Relaxed structures from a DFT study of an N vacancy near the interface of pseudomorphic Al0.5Ga0.5N on GaN(0001)

They can include metastable forms and reference structures, such as a clean host or a free molecule. Learned potentials proposed many of the starting structures, and made any amorphous part.

A periodic cell (Al80Ga240N319, charge +1), relaxed in HSE06:
639
Lattice="12.7344 11.0283 0 -12.7344 11.0283 0 0 0 25.6158" pbc="T T T"
N 0.001 1.84 0.73
N -4.778 4.595 0.682
N -1.591 4.597 0.73
N 1.589 4.595 0.69
N 4.777 4.597 0.73
N -6.371 7.352 0.681
N -3.183 7.354 0.726
N -0.003 7.352 0.685
N 3.185 7.354 0.73
N 6.365 7.352 0.681
N -11.141 10.11 0.726
N -7.962 10.109 0.682
N -4.775 10.111 0.726
N -1.595 10.108 0.682
N 1.593 10.111 0.727
N 4.773 10.108 0.682
N 7.961 10.111 0.726
N 11.14 10.109 0.682
N -9.554 12.865 0.685
N -6.366 12.868 0.727
N -3.187 12.865 0.681
N 0.001 12.868 0.726
N 3.181 12.865 0.681
N 6.369 12.868 0.726
N 9.548 12.866 0.682
N -4.778 15.623 0.682
N -1.591 15.625 0.726
N 1.589 15.622 0.681
N 4.777 15.625 0.726
N -3.182 18.382 0.725
N -0.003 18.379 0.681
N 3.185 18.382 0.725
Ga -3.193 3.673 1.33
Ga -0.001 3.676 1.33
Ga 3.184 3.671 1.315
Ga -4.783 6.431 1.331
Ga -1.592 6.439 1.342
Ga 1.586 6.437 1.315
Ga 4.784 6.439 1.342
Ga -9.546 9.191 1.345
Ga -6.373 9.187 1.331
Ga -3.181 9.195 1.344
Ga -0.007 9.192 1.33
Ga 3.189 9.198 1.344
Ga 6.363 9.189 1.331
Ga 9.555 9.193 1.345
Ga -11.139 11.946 1.342
Ga -7.961 11.942 1.33
Ga -1.597 11.946 1.332
Ga 4.77 11.946 1.332
Ga 11.134 11.942 1.33
Ga -4.77 11.95 1.345
Ga 1.596 11.953 1.345
Ga 7.962 11.95 1.345
Ga -6.359 14.707 1.344
Ga -3.188 14.702 1.332
Ga 0.004 14.708 1.346
Ga 3.178 14.702 1.332
Ga 6.37 14.707 1.345
Ga -4.779 17.459 1.331
Ga -1.587 17.464 1.345
Ga 1.586 17.458 1.332
Ga 4.779 17.464 1.345
Ga -0.006 20.214 1.331
N -3.183 3.676 3.296
N 0.003 3.679 3.317
N 3.18 3.677 3.307
N -4.779 6.433 3.294
N -1.592 6.435 3.302
N 1.589 6.431 3.307
N 4.777 6.435 3.302
N -9.55 9.192 3.302
N -6.371 9.191 3.295
N -3.183 9.192 3.302
N -0.002 9.187 3.296
N 3.184 9.189 3.304
N 6.365 9.19 3.294
N 9.553 9.193 3.303
N -11.141 11.948 3.302
N -7.964 11.949 3.296
N -4.776 11.949 3.303
N -1.594 11.945 3.295
N 1.593 11.947 3.303
N 4.773 11.945 3.295
N 7.961 11.949 3.303
N 11.142 11.949 3.296
N -6.369 14.707 3.304
N -3.187 14.703 3.295
N 0.001 14.705 3.303
N 3.181 14.703 3.295
N 6.369 14.705 3.303
N -4.777 17.461 3.294
N -1.591 17.463 3.302
N 1.589 17.46 3.294
N 4.776 17.463 3.302
N -0.003 20.218 3.294
Ga 1.593 4.597 3.842
Ga 0 1.827 3.925
Ga -4.778 4.597 3.931
Ga -1.602 4.602 3.925
Ga 4.783 4.602 3.925
Ga -6.369 7.353 3.932
Ga -3.191 7.355 3.927
Ga -0.01 7.358 3.928
Ga 3.192 7.357 3.925
Ga 6.373 7.356 3.93
Ga -11.144 10.103 3.927
Ga -7.959 10.108 3.931
Ga -4.778 10.11 3.928
Ga -1.593 10.111 3.931
Ga 1.59 10.111 3.928
Ga 4.777 10.111 3.931
Ga 7.958 10.11 3.928
Ga 11.143 10.108 3.931
Ga -9.552 12.857 3.928
Ga -6.367 12.866 3.928
Ga -3.183 12.867 3.932
Ga -0.002 12.867 3.929
Ga 3.184 12.868 3.932
Ga 6.365 12.866 3.929
Ga 9.549 12.867 3.931
Ga -4.773 15.625 3.931
Ga -1.593 15.623 3.929
Ga 1.592 15.624 3.933
Ga 4.773 15.623 3.929
Ga -3.183 18.381 3.928
Ga 0 18.379 3.932
Ga 3.182 18.378 3.929
N 0.013 1.856 5.887
N -4.768 4.596 5.89
N -1.571 4.599 5.886
N 4.751 4.599 5.886
N 0.008 7.33 5.888
N 3.174 7.33 5.886
N -6.368 7.355 5.891
N -3.182 7.35 5.888
N 6.364 7.351 5.889
N -11.144 10.114 5.888
N -7.965 10.118 5.89
N -4.778 10.11 5.888
N -1.589 10.101 5.89
N 1.59 10.103 5.888
N 4.771 10.101 5.89
N 7.959 10.11 5.888
N 11.147 10.117 5.89
N -9.566 12.886 5.888
N -6.373 12.869 5.888
N -3.185 12.865 5.891
N -0.002 12.864 5.889
N 3.183 12.864 5.891
N 6.367 12.864 5.889
N 9.554 12.87 5.89
N -4.784 15.624 5.89
N -1.596 15.623 5.889
N 1.591 15.623 5.891
N 4.776 15.623 5.889
N -3.185 18.383 5.889
N -0.001 18.382 5.891
N 3.182 18.382 5.889
Ga -3.185 3.673 6.527
Ga -0.011 3.671 6.534
Ga 3.189 3.674 6.532
Ga -4.779 6.435 6.525
Ga -1.6 6.437 6.529
Ga 1.591 6.44 6.532
Ga 4.78 6.437 6.529
Ga -9.553 9.188 6.524
Ga -6.37 9.193 6.524
Ga -3.187 9.191 6.524
Ga 0.002 9.192 6.526
Ga 3.179 9.192 6.526
Ga 6.369 9.191 6.525
Ga 9.551 9.192 6.524
Ga -11.144 11.94 6.53
Ga -7.957 11.95 6.527
Ga -4.777 11.947 6.524
Ga -1.592 11.946 6.524
Ga 1.59 11.948 6.524
Ga 4.774 11.946 6.524
Ga 7.957 11.947 6.524
Ga 11.139 11.949 6.527
Ga -6.368 14.701 6.526
Ga -3.186 14.704 6.524
Ga -0.002 14.703 6.523
Ga 3.183 14.704 6.524
Ga 6.367 14.703 6.523
Ga -4.774 17.463 6.524
Ga -1.593 17.461 6.524
Ga 1.591 17.461 6.524
Ga 4.773 17.461 6.524
Ga 0 20.217 6.525
N -3.18 3.678 8.479
N 0.008 3.682 8.473
N 3.172 3.683 8.47
N -4.776 6.434 8.48
N -1.594 6.433 8.482
N 1.591 6.421 8.47
N 4.774 6.433 8.482
N -9.553 9.191 8.483
N -6.37 9.192 8.48
N -3.186 9.19 8.482
N 0 9.185 8.479
N 3.18 9.185 8.481
N 6.367 9.19 8.48
N 9.55 9.192 8.482
N -11.144 11.947 8.482
N -4.779 11.948 8.482
N -1.593 11.945 8.48
N 1.59 11.944 8.482
N 4.774 11.945 8.48
N 7.96 11.948 8.482
N -7.964 11.952 8.479
N 11.145 11.952 8.479
N -6.374 14.706 8.481
N -3.187 14.704 8.48
N -0.002 14.703 8.482
N 3.183 14.703 8.48
N 6.368 14.704 8.482
N -4.777 17.462 8.48
N -1.594 17.461 8.482
N 1.591 17.461 8.48
N 4.774 17.461 8.482
N -0.001 20.219 8.48
Ga -0.001 1.831 9.122
Ga -4.777 4.597 9.116
Ga -1.599 4.6 9.122
Ga 1.591 4.596 9.133
Ga 4.777 4.599 9.121
Ga -6.369 7.353 9.115
Ga -3.191 7.354 9.121
Ga -0.007 7.354 9.118
Ga 3.187 7.353 9.121
Ga 6.371 7.355 9.118
Ga -11.145 10.104 9.121
Ga -7.96 10.109 9.116
Ga -4.779 10.109 9.119
Ga -1.593 10.11 9.116
Ga 1.589 10.109 9.12
Ga 4.776 10.11 9.116
Ga 7.958 10.109 9.119
Ga 11.143 10.109 9.116
Ga -9.553 12.861 9.118
Ga -6.369 12.866 9.12
Ga -3.184 12.866 9.115
Ga -0.003 12.865 9.118
Ga 3.183 12.866 9.115
Ga 6.365 12.865 9.118
Ga 9.55 12.867 9.118
Ga -4.775 15.625 9.116
Ga -1.594 15.622 9.117
Ga 1.591 15.623 9.115
Ga 4.773 15.622 9.117
Ga -3.184 18.38 9.118
Ga 0 18.38 9.116
Ga 3.181 18.378 9.118
N -0.003 1.84 11.074
N -4.773 4.596 11.07
N -1.593 4.593 11.074
N 1.592 4.596 11.075
N 4.768 4.593 11.074
N -3.186 7.35 11.077
N 3.177 7.348 11.074
N -6.366 7.354 11.071
N 0.003 7.351 11.068
N 6.366 7.353 11.071
N -11.147 10.11 11.077
N -7.959 10.112 11.07
N -4.779 10.108 11.076
N -1.59 10.108 11.07
N 1.588 10.106 11.076
N 4.775 10.109 11.07
N 7.955 10.108 11.076
N 11.144 10.112 11.071
N -9.551 12.871 11.068
N -6.372 12.865 11.076
N -3.183 12.867 11.07
N -0.004 12.864 11.076
N 3.184 12.866 11.071
N 6.364 12.864 11.076
N 9.552 12.868 11.071
N -4.777 15.624 11.07
N -1.597 15.622 11.076
N 1.592 15.624 11.071
N 4.772 15.622 11.076
N -3.188 18.379 11.076
N 0 18.382 11.071
N 3.18 18.38 11.077
Ga -3.188 3.674 11.718
Ga -0.001 3.676 11.713
Ga 3.181 3.674 11.723
Ga -4.78 6.432 11.717
Ga -1.592 6.435 11.707
Ga 1.588 6.433 11.723
Ga 4.776 6.434 11.707
Ga -9.55 9.191 11.706
Ga -6.371 9.189 11.716
Ga -3.184 9.192 11.706
Ga -0.004 9.189 11.717
Ga 3.184 9.192 11.707
Ga 6.364 9.189 11.717
Ga 9.551 9.191 11.706
Ga -11.142 11.948 11.707
Ga -7.962 11.946 11.718
Ga -4.775 11.948 11.706
Ga -1.595 11.946 11.716
Ga 1.592 11.949 11.705
Ga 4.771 11.946 11.716
Ga 7.959 11.948 11.706
Ga 11.138 11.946 11.718
Ga -6.366 14.705 11.706
Ga -3.187 14.703 11.716
Ga 0 14.705 11.705
Ga 3.18 14.703 11.716
Ga 6.367 14.705 11.705
Ga -4.778 17.46 11.717
Ga -1.591 17.462 11.705
Ga 1.588 17.46 11.716
Ga 4.776 17.462 11.705
Ga -0.004 20.216 11.717
N -3.214 3.659 13.682
N 0.03 3.694 13.661
N 3.152 3.659 13.684
N -4.806 6.416 13.682
N 1.56 6.415 13.684
N -1.561 6.451 13.658
N 4.804 6.451 13.658
N -9.522 9.209 13.659
N -6.399 9.173 13.682
N -3.154 9.208 13.659
N -0.031 9.171 13.682
N 3.213 9.207 13.658
N 6.336 9.173 13.682
N 9.581 9.209 13.659
N -7.992 11.931 13.682
N -1.624 11.929 13.682
N 4.744 11.929 13.682
N 11.112 11.931 13.682
N -11.113 11.966 13.658
N -4.747 11.965 13.659
N 1.621 11.964 13.658
N 7.989 11.965 13.659
N -6.339 14.723 13.658
N -3.216 14.687 13.682
N 0.029 14.722 13.658
N 3.152 14.687 13.682
N 6.397 14.722 13.658
N -4.807 17.444 13.682
N 1.56 17.444 13.682
N -1.563 17.479 13.658
N 4.805 17.479 13.658
N -0.031 20.202 13.682
Ga 0.001 1.839 14.282
Al -4.778 4.595 14.266
Ga -1.591 4.597 14.282
Al 1.589 4.595 14.27
Ga 4.777 4.597 14.282
Al -6.37 7.352 14.265
Ga -3.183 7.354 14.28
Al -0.003 7.352 14.268
Ga 3.186 7.354 14.282
Al 6.365 7.352 14.266
Ga -11.141 10.11 14.28
Al -7.962 10.109 14.266
Ga -4.775 10.111 14.279
Al -1.595 10.109 14.266
Ga 1.593 10.111 14.28
Al 4.773 10.109 14.266
Ga 7.961 10.111 14.279
Al 11.14 10.109 14.266
Al -9.553 12.865 14.268
Ga -6.366 12.868 14.28
Al -3.186 12.866 14.265
Ga 0.001 12.868 14.278
Al 3.181 12.866 14.265
Ga 6.368 12.868 14.279
Al 9.548 12.866 14.266
Al -4.778 15.623 14.266
Ga -1.59 15.625 14.278
Al 1.589 15.622 14.265
Ga 4.777 15.625 14.278
Ga -3.182 18.382 14.279
Al -0.002 18.38 14.265
Ga 3.185 18.382 14.278
N 0.028 1.855 16.238
N -4.808 4.577 16.161
N -1.564 4.612 16.238
N 1.558 4.577 16.164
N 4.803 4.612 16.238
N -6.4 7.334 16.161
N -0.033 7.333 16.163
N 6.333 7.333 16.161
N -3.155 7.369 16.237
N 3.211 7.369 16.238
N -11.115 10.127 16.237
N -7.992 10.091 16.161
N -4.748 10.126 16.236
N -1.625 10.09 16.161
N 1.619 10.125 16.237
N 4.742 10.09 16.161
N 7.987 10.126 16.236
N 11.109 10.091 16.161
N -9.585 12.848 16.163
N -3.217 12.848 16.161
N 3.15 12.847 16.161
N 9.518 12.848 16.162
N -6.34 12.883 16.237
N 0.028 12.883 16.236
N 6.395 12.883 16.236
N -4.809 15.605 16.161
N -1.564 15.64 16.236
N 1.558 15.605 16.16
N 4.803 15.64 16.236
N -3.156 18.397 16.236
N -0.034 18.362 16.161
N 3.211 18.398 16.236
Ga -3.194 3.671 16.807
Al 0.004 3.679 16.804
Ga 3.174 3.671 16.809
Ga -4.786 6.428 16.806
Al -1.588 6.437 16.803
Ga 1.581 6.428 16.809
Al 4.78 6.437 16.803
Al -9.546 9.193 16.802
Ga -6.377 9.185 16.806
Al -3.179 9.194 16.802
Ga -0.01 9.186 16.807
Al 3.188 9.194 16.803
Ga 6.357 9.185 16.806
Al 9.555 9.194 16.801
Ga -7.969 11.942 16.807
Ga -1.602 11.942 16.805
Ga 4.765 11.942 16.805
Ga 11.132 11.942 16.807
Al -11.138 11.95 16.803
Al -4.771 11.951 16.802
Al 1.596 11.951 16.801
Al 7.963 11.951 16.802
Al -6.363 14.708 16.803
Ga -3.194 14.699 16.805
Al 0.004 14.708 16.801
Ga 3.173 14.699 16.805
Al 6.371 14.708 16.801
Ga -4.785 17.456 16.806
Al -1.588 17.465 16.801
Ga 1.582 17.456 16.805
Al 4.78 17.465 16.801
Ga -0.01 20.213 16.806
N 0.033 3.696 18.699
N -1.558 6.453 18.698
N 4.808 6.453 18.698
N -9.518 9.211 18.696
N -3.15 9.21 18.696
N 3.217 9.21 18.697
N 9.584 9.21 18.696
N -11.109 11.968 18.698
N -4.742 11.967 18.696
N 1.625 11.967 18.696
N 7.993 11.967 18.696
N -6.334 14.724 18.697
N 0.033 14.724 18.695
N 6.401 14.724 18.696
N -1.559 17.481 18.695
N 4.809 17.481 18.695
N -3.216 3.658 18.766
N 3.151 3.658 18.768
N -4.808 6.415 18.765
N 1.559 6.415 18.768
N -6.4 9.173 18.765
N -0.032 9.172 18.766
N 6.335 9.172 18.765
N -7.992 11.93 18.766
N -1.624 11.929 18.765
N 4.743 11.929 18.765
N 11.11 11.93 18.766
N -3.216 14.686 18.765
N 3.151 14.686 18.764
N -4.808 17.443 18.765
N 1.559 17.443 18.765
N -0.032 20.201 18.765
Ga 0.007 1.843 19.336
Al -4.782 4.592 19.334
Ga -1.585 4.6 19.336
Al 1.585 4.592 19.336
Ga 4.783 4.6 19.336
Al -6.374 7.349 19.333
Al -0.007 7.35 19.335
Al 6.361 7.349 19.334
Ga -3.177 7.358 19.335
Ga 3.191 7.358 19.336
Ga -11.135 10.114 19.335
Al -7.966 10.106 19.334
Ga -4.768 10.114 19.334
Al -1.599 10.107 19.334
Ga 1.599 10.115 19.335
Al 4.769 10.107 19.334
Ga 7.967 10.114 19.334
Al 11.136 10.106 19.334
Al -9.557 12.863 19.335
Ga -6.359 12.871 19.335
Al -3.19 12.863 19.333
Ga 0.007 12.872 19.334
Al 3.177 12.863 19.333
Ga 6.375 12.872 19.334
Al 9.544 12.863 19.334
Al -4.782 15.62 19.334
Ga -1.584 15.628 19.334
Al 1.585 15.62 19.333
Ga 4.783 15.628 19.334
Ga -3.176 18.385 19.334
Al -0.006 18.377 19.333
Ga 3.191 18.385 19.334
N -4.811 4.575 21.228
N 1.556 4.575 21.231
N -6.403 7.332 21.227
N -0.035 7.332 21.23
N 6.331 7.332 21.228
N -7.995 10.09 21.228
N -1.627 10.089 21.228
N 4.74 10.089 21.228
N 11.107 10.09 21.228
N -9.586 12.847 21.23
N -3.219 12.846 21.227
N 3.148 12.846 21.227
N 9.515 12.847 21.228
N -4.811 15.604 21.228
N 1.556 15.603 21.226
N -0.036 18.361 21.227
N 0.03 1.856 21.299
N -1.562 4.613 21.299
N 4.805 4.613 21.299
N -3.154 7.37 21.298
N 3.213 7.37 21.299
N -11.113 10.127 21.297
N -4.746 10.127 21.297
N 1.621 10.127 21.297
N 7.989 10.127 21.297
N -6.338 12.884 21.298
N 0.03 12.884 21.296
N 6.397 12.884 21.296
N -1.562 15.641 21.296
N 4.805 15.641 21.296
N -3.154 18.398 21.296
N 3.213 18.398 21.296
Ga -3.195 3.671 21.863
Al 0.004 3.679 21.866
Ga 3.174 3.671 21.864
Ga -4.787 6.428 21.863
Al -1.588 6.437 21.865
Ga 1.581 6.428 21.864
Al 4.781 6.437 21.865
Al -9.546 9.193 21.864
Ga -6.378 9.185 21.863
Al -3.179 9.194 21.865
Ga -0.011 9.186 21.863
Al 3.188 9.195 21.865
Ga 6.357 9.185 21.863
Al 9.555 9.193 21.864
Al -11.138 11.95 21.865
Ga -7.969 11.941 21.863
Ga -1.602 11.943 21.863
Ga 4.765 11.943 21.863
Ga 11.131 11.941 21.863
Al -4.77 11.951 21.865
Al 1.596 11.951 21.865
Al 7.963 11.951 21.865
Al -6.362 14.708 21.865
Ga -3.194 14.699 21.863
Al 0.005 14.708 21.864
Ga 3.173 14.699 21.863
Al 6.371 14.708 21.864
Ga -4.785 17.456 21.863
Al -1.587 17.465 21.864
Ga 1.581 17.456 21.863
Al 4.78 17.465 21.864
Ga -0.011 20.212 21.863
N -3.218 3.657 23.825
N 0.035 3.697 23.766
N 3.149 3.657 23.829
N -4.81 6.414 23.824
N 1.557 6.414 23.829
N -1.557 6.454 23.764
N 4.81 6.454 23.764
N -9.516 9.211 23.761
N -6.402 9.171 23.823
N -3.149 9.211 23.762
N -0.035 9.171 23.825
N 3.218 9.211 23.763
N 6.333 9.171 23.824
N 9.585 9.211 23.761
N -7.993 11.928 23.825
N -1.626 11.928 23.823
N 4.741 11.928 23.823
N 11.108 11.928 23.825
N -11.108 11.968 23.764
N -4.741 11.968 23.762
N 1.626 11.968 23.761
N 7.994 11.968 23.762
N -6.333 14.725 23.763
N -3.218 14.685 23.823
N 0.035 14.725 23.761
N 3.149 14.685 23.823
N 6.402 14.725 23.761
N -4.81 17.442 23.824
N 1.557 17.442 23.823
N -1.557 17.482 23.761
N 4.81 17.482 23.761
N -0.034 20.199 23.824
Ga 0.004 1.839 24.386
Al -4.781 4.594 24.396
Ga -1.59 4.599 24.386
Al 1.588 4.594 24.394
Ga 4.783 4.599 24.386
Al -6.372 7.35 24.396
Ga -3.181 7.357 24.386
Al -0.006 7.352 24.395
Ga 3.19 7.358 24.386
Al 6.365 7.352 24.395
Ga -11.138 10.11 24.386
Al -7.963 10.107 24.396
Ga -4.771 10.113 24.387
Al -1.597 10.109 24.396
Ga 1.596 10.114 24.387
Al 4.772 10.109 24.396
Ga 7.964 10.113 24.387
Al 11.139 10.106 24.396
Al -9.554 12.863 24.395
Ga -6.362 12.869 24.387
Al -3.187 12.865 24.396
Ga 0.005 12.87 24.387
Al 3.18 12.865 24.396
Ga 6.372 12.87 24.387
Al 9.546 12.864 24.396
Al -4.778 15.622 24.396
Ga -1.586 15.627 24.387
Al 1.588 15.621 24.396
Ga 4.78 15.627 24.387
Ga -3.178 18.384 24.387
Al -0.004 18.378 24.396
Ga 3.188 18.383 24.387
